Relaxed crystal structures

GdUTe6 (Amm2), relaxed in r2SCAN+rVV10:
{"group": "Amm2", "cell": {"a": 4.377, "b": 4.333, "c": 25.724}, "sites": [["Gd", "2a", 0, 0, 0], ["U", "2b", 0.5, 0, 0.3369], ["Te", "2a", 0, 0, 0.2409], ["Te", "2a", 0, 0, 0.5961], ["Te", "2a", 0, 0, 0.8737], ["Te", "2b", 0.5, 0, 0.0963], ["Te", "2b", 0.5, 0, 0.4633], ["Te", "2b", 0.5, 0, 0.7409]]}

Gd2SBr2 (R-3m), relaxed in r2SCAN+rVV10:
{"group": "R-3m", "cell": {"a": 3.983, "c": 29.143}, "sites": [["Gd", "6c", 0, 0, 0.3838], ["S", "3a", 0, 0, 0], ["Br", "6c", 0, 0, 0.2199]]}

Gd2AsI2 (P-3m1), relaxed in r2SCAN+rVV10:
{"group": "P-3m1", "cell": {"a": 4.185, "c": 10.644}, "sites": [["Gd", "2d", "1/3", "2/3", 0.147], ["As", "1a", 0, 0, 0], ["I", "2d", "1/3", "2/3", 0.6625]]}
